Relaxed structures: Fm-3m La(111) on P63/mmc WSe2(0001)

7 cells of La(111) on 9 of WSe2(0001), with [12-3] along [11-20]; the film is strained by +0.7% and +0.7% in the plane and −0.4% along its normal. The learned potential PET-MAD placed the film on the substrate, for up to three pairs of terminations. DFT then relaxed up to 6 Å on each side of the interface, with the rest of the substrate held and the rest of the film rigid, and the same atoms of each slab alone.

The interface (La28Se72W36), relaxed in r2SCAN+rVV10:
136
Lattice="9.8979 0 0 -4.949 8.5719 0 0 0 48" pbc="T T F"
Se 1.656 0.946 6.763
Se 4.955 0.946 6.763
Se 8.255 0.946 6.763
Se 0.006 3.803 6.763
Se 3.306 3.803 6.763
Se 6.605 3.803 6.763
Se -1.643 6.66 6.763
Se 1.656 6.66 6.763
Se 4.955 6.66 6.763
W 0.004 1.898 8.426
W 3.303 1.898 8.426
W 6.602 1.898 8.426
W -1.646 4.755 8.426
W 1.653 4.755 8.426
W 4.953 4.755 8.426
W -3.296 7.613 8.426
W 0.004 7.613 8.426
W 3.303 7.613 8.426
Se 1.654 0.945 10.087
Se 4.953 0.945 10.087
Se 8.252 0.945 10.087
Se 0.004 3.802 10.087
Se 3.303 3.802 10.087
Se 6.603 3.802 10.087
Se -1.646 6.66 10.087
Se 1.653 6.66 10.087
Se 4.953 6.66 10.087
Se 0 1.905 13.403
Se 3.299 1.905 13.403
Se 6.599 1.905 13.403
Se -1.65 4.762 13.403
Se 1.65 4.762 13.403
Se 4.949 4.762 13.403
Se -3.299 7.619 13.403
Se 0 7.619 13.403
Se 3.299 7.619 13.403
W 1.65 0.952 15.069
W 4.949 0.952 15.069
W 8.248 0.952 15.069
W 0 3.81 15.069
W 3.299 3.81 15.069
W 6.599 3.81 15.069
W -1.65 6.667 15.069
W 1.65 6.667 15.069
W 4.949 6.667 15.069
Se 0 1.905 16.735
Se 3.299 1.905 16.735
Se 6.599 1.905 16.735
Se -1.65 4.762 16.735
Se 1.65 4.762 16.735
Se 4.949 4.762 16.735
Se -3.299 7.619 16.735
Se 0 7.619 16.735
Se 3.299 7.619 16.735
Se 1.65 0.952 19.944
Se 4.949 0.952 19.944
Se 8.248 0.952 19.944
Se 0 3.81 19.944
Se 3.299 3.81 19.944
Se 6.599 3.81 19.944
Se -1.65 6.667 19.944
Se 1.65 6.667 19.944
Se 4.949 6.667 19.944
W 0 1.905 21.611
W 3.299 1.905 21.611
W 6.599 1.905 21.611
W -1.65 4.762 21.611
W 1.65 4.762 21.611
W 4.949 4.762 21.611
W -3.299 7.619 21.611
W 0 7.619 21.611
W 3.299 7.619 21.611
Se 1.65 0.952 23.277
Se 4.949 0.952 23.277
Se 8.248 0.952 23.277
Se 0 3.81 23.277
Se 3.299 3.81 23.277
Se 6.599 3.81 23.277
Se -1.65 6.667 23.277
Se 1.65 6.667 23.277
Se 4.949 6.667 23.277
Se 0.036 1.895 26.533
Se 6.608 1.907 26.514
Se 4.937 4.74 26.538
Se -1.638 4.76 26.517
Se 1.655 4.756 26.52
Se -3.279 7.615 26.528
Se 0.005 7.635 26.521
Se 3.313 7.616 26.484
Se 3.308 1.9 26.554
W 1.669 0.932 28.221
W 8.259 0.932 28.168
W 4.975 0.958 28.204
W 0.006 3.813 28.187
W 3.274 3.804 28.217
W 6.618 3.801 28.182
W -1.628 6.659 28.186
W 1.671 6.684 28.171
W 4.939 6.677 28.171
Se 0.011 1.886 29.894
Se 3.32 1.897 29.947
Se 6.661 1.919 29.875
Se -1.638 4.758 29.918
Se 1.61 4.801 29.886
Se 4.944 4.76 29.876
Se -3.295 7.558 29.888
Se 0.027 7.633 29.886
Se 3.313 7.621 29.868
La 1.82 0.476 32.542
La 2.864 4.044 32.544
La 5.522 1.329 32.632
La 6.281 5.411 32.599
La -1.007 2.711 32.693
La -0.033 6.307 32.669
La 3.335 7.588 32.954
La 1.645 2.485 35.475
La 5.187 3.693 35.514
La -0.476 8.491 35.492
La -1.161 4.795 35.617
La -3.938 7.365 35.643
La 8.085 1.209 35.713
La 2.407 6.049 35.671
La 0.182 0.706 38.645
La 3.717 1.931 38.645
La 7.252 3.155 38.645
La 0.889 4.38 38.645
La 4.424 5.604 38.645
La -1.939 6.829 38.645
La 1.596 8.053 38.645
La 2.304 0.295 41.418
La 5.839 1.519 41.418
La -0.524 2.744 41.418
La 3.011 3.968 41.418
La 6.546 5.193 41.418
La 0.183 6.417 41.418
La 3.718 7.642 41.418

The strained slab of Fm-3m La(111) alone (La28), relaxed in r2SCAN+rVV10:
28
Lattice="9.8979 0 0 -4.949 8.5719 0 0 0 21.6" pbc="T T F"
La 1.634 8.392 6.248
La 0.231 1.034 6.266
La 3.737 2.267 6.275
La 7.286 3.493 6.264
La 0.936 4.712 6.261
La 4.455 5.926 6.276
La -1.915 7.17 6.262
La 2.414 0.578 9.084
La 5.943 1.797 9.063
La -0.418 3.026 9.065
La 3.115 4.255 9.089
La 6.657 5.481 9.075
La 0.287 6.698 9.057
La 3.818 7.931 9.065
La 0.312 1.027 12.307
La 3.847 2.251 12.307
La 7.382 3.476 12.307
La 1.019 4.7 12.307
La 4.554 5.925 12.307
La -1.809 7.149 12.307
La 1.726 8.374 12.307
La 2.435 0.615 15.081
La 5.97 1.84 15.081
La -0.393 3.064 15.081
La 3.142 4.289 15.081
La 6.677 5.513 15.081
La 0.314 6.738 15.081
La 3.849 7.963 15.081
